Relaxed structures: Cs2PdCuCl6

In Cs2PdCuCl6, one Cl atom in 24 (next to 1 Cu) was replaced by S, Br or I. All runs used one cell of 40 atoms, in which the atoms and the lattice relaxed.

Cs2PdCuCl6 (I4/mmm), relaxed in PBEsol:
{"group": "I4/mmm", "cell": {"a": 7.004, "c": 9.799}, "sites": [["Cl", "4e", 0, 0, 0.2299], ["Cl", "8h", 0.2402, 0.2402, 0.5], ["Cs", "4d", 0, 0.5, 0.25], ["Cu", "2a", 0, 0, 0], ["Pd", "2b", 0, 0, 0.5]]}

S substituting for Cl (next to 1 Cu) in Cs2PdCuCl6 (I4/mmm), 1 in 24, relaxed in r2SCAN:
{"group": "I4mm", "cell": {"a": 10.117, "c": 19.96}, "sites": [["Cl", "2a", 0, 0, 0.3858], ["Cl", "2a", 0, 0, 0.6087], ["Cl", "2a", 0, 0, 0.8934], ["Cl", "4b", 0, 0.5, 0.1388], ["Cl", "4b", 0, 0.5, 0.3606], ["Cl", "8d", 0, 0.2346, 0.7503], ["Cl", "8d", 0, 0.2376, 0.2475], ["Cl", "8d", 0, 0.2637, 0.0021], ["Cl", "8d", 0, 0.2651, 0.4993], ["Cs", "8c", 0.2466, 0.2466, 0.6246], ["Cs", "8c", 0.2491, 0.2491, 0.8753], ["Cu", "2a", 0, 0, 0.0085], ["Cu", "2a", 0, 0, 0.4976], ["Cu", "4b", 0, 0.5, 0.2497], ["Pd", "2a", 0, 0, 0.2398], ["Pd", "2a", 0, 0, 0.7506], ["Pd", "4b", 0, 0.5, 0.0009], ["S", "2a", 0, 0, 0.1197]]}

S substituting for Cl (next to 1 Cu) in Cs2PdCuCl6 (I4/mmm), 1 in 24, relaxed in PBEsol:
{"group": "I4mm", "cell": {"a": 9.921, "c": 19.376}, "sites": [["Cl", "2a", 0, 0, 0.381], ["Cl", "2a", 0, 0, 0.6153], ["Cl", "2a", 0, 0, 0.8851], ["Cl", "4b", 0, 0.5, 0.1329], ["Cl", "4b", 0, 0.5, 0.3667], ["Cl", "8d", 0, 0.24, 0.7501], ["Cl", "8d", 0, 0.2439, 0.2486], ["Cl", "8d", 0, 0.2577, 0.0021], ["Cl", "8d", 0, 0.2593, 0.4993], ["Cs", "8c", 0.2485, 0.2485, 0.6248], ["Cs", "8c", 0.2494, 0.2494, 0.8753], ["Cu", "2a", 0, 0, 0.0062], ["Cu", "2a", 0, 0, 0.4985], ["Cu", "4b", 0, 0.5, 0.2497], ["Pd", "2a", 0, 0, 0.2434], ["Pd", "2a", 0, 0, 0.7505], ["Pd", "4b", 0, 0.5, 0.4997], ["S", "2a", 0, 0, 0.1212]]}

Br substituting for Cl (next to 1 Cu) in Cs2PdCuCl6 (I4/mmm), 1 in 24, relaxed in r2SCAN:
{"group": "I4mm", "cell": {"a": 10.099, "c": 20.249}, "sites": [["Br", "2a", 0, 0, 0.1153], ["Cl", "2a", 0, 0, 0.3882], ["Cl", "2a", 0, 0, 0.6088], ["Cl", "2a", 0, 0, 0.8872], ["Cl", "4b", 0, 0.5, 0.1406], ["Cl", "4b", 0, 0.5, 0.3595], ["Cl", "8d", 0, 0.2352, 0.7501], ["Cl", "8d", 0, 0.2363, 0.2509], ["Cl", "8d", 0, 0.2637, 0.0001], ["Cl", "8d", 0, 0.2648, 0.4994], ["Cs", "8c", 0.2465, 0.2465, 0.6251], ["Cs", "8c", 0.2495, 0.2495, 0.8752], ["Cu", "2a", 0, 0, 0.4987], ["Cu", "2a", 0, 0, 0.9974], ["Cu", "4b", 0, 0.5, 0.2501], ["Pd", "2a", 0, 0, 0.2515], ["Pd", "2a", 0, 0, 0.7503], ["Pd", "4b", 0, 0.5, 0.4996]]}

Br substituting for Cl (next to 1 Cu) in Cs2PdCuCl6 (I4/mmm), 1 in 24, relaxed in PBEsol:
{"group": "I4mm", "cell": {"a": 9.909, "c": 19.722}, "sites": [["Br", "2a", 0, 0, 0.1183], ["Cl", "2a", 0, 0, 0.3849], ["Cl", "2a", 0, 0, 0.6147], ["Cl", "2a", 0, 0, 0.8816], ["Cl", "4b", 0, 0.5, 0.1364], ["Cl", "4b", 0, 0.5, 0.3637], ["Cl", "8d", 0, 0.2398, 0.7498], ["Cl", "8d", 0, 0.2406, 0.2511], ["Cl", "8d", 0, 0.2592, 0], ["Cl", "8d", 0, 0.2602, 0.4997], ["Cs", "8c", 0.2472, 0.2472, 0.6251], ["Cs", "8c", 0.2497, 0.2497, 0.8751], ["Cu", "2a", 0, 0, 0.4999], ["Cu", "2a", 0, 0, 0.9959], ["Cu", "4b", 0, 0.5, 0.2501], ["Pd", "2a", 0, 0, 0.2525], ["Pd", "2a", 0, 0, 0.7493], ["Pd", "4b", 0, 0.5, 0.4996]]}

I substituting for Cl (next to 1 Cu) in Cs2PdCuCl6 (I4/mmm), 1 in 24, relaxed in r2SCAN:
{"group": "I4mm", "cell": {"a": 10.119, "c": 20.506}, "sites": [["Cl", "2a", 0, 0, 0.3884], ["Cl", "2a", 0, 0, 0.6064], ["Cl", "2a", 0, 0, 0.8842], ["Cl", "4b", 0, 0.5, 0.1431], ["Cl", "4b", 0, 0.5, 0.3582], ["Cl", "8d", 0, 0.2342, 0.7501], ["Cl", "8d", 0, 0.2365, 0.2528], ["Cl", "8d", 0, 0.2635, 0.9996], ["Cl", "8d", 0, 0.2661, 0.4986], ["Cs", "8c", 0.2406, 0.2406, 0.625], ["Cs", "8c", 0.2492, 0.2492, 0.8753], ["Cu", "2a", 0, 0, 0.4977], ["Cu", "2a", 0, 0, 0.993], ["Cu", "4b", 0, 0.5, 0.2507], ["I", "2a", 0, 0, 0.1192], ["Pd", "2a", 0, 0, 0.2539], ["Pd", "2a", 0, 0, 0.7506], ["Pd", "4b", 0, 0.5, 0.4984]]}

I substituting for Cl (next to 1 Cu) in Cs2PdCuCl6 (I4/mmm), 1 in 24, relaxed in PBEsol:
{"group": "I4mm", "cell": {"a": 9.932, "c": 19.951}, "sites": [["Cl", "2a", 0, 0, 0.3864], ["Cl", "2a", 0, 0, 0.6132], ["Cl", "2a", 0, 0, 0.8784], ["Cl", "4b", 0, 0.5, 0.1388], ["Cl", "4b", 0, 0.5, 0.3619], ["Cl", "8d", 0, 0.2386, 0.7497], ["Cl", "8d", 0, 0.2404, 0.2528], ["Cl", "8d", 0, 0.2597, 0.9997], ["Cl", "8d", 0, 0.2617, 0.4992], ["Cs", "8c", 0.242, 0.242, 0.6251], ["Cs", "8c", 0.2496, 0.2496, 0.8754], ["Cu", "2a", 0, 0, 0.4999], ["Cu", "2a", 0, 0, 0.9907], ["Cu", "4b", 0, 0.5, 0.2504], ["I", "2a", 0, 0, 0.1204], ["Pd", "2a", 0, 0, 0.2556], ["Pd", "2a", 0, 0, 0.7488], ["Pd", "4b", 0, 0.5, 0.4988]]}
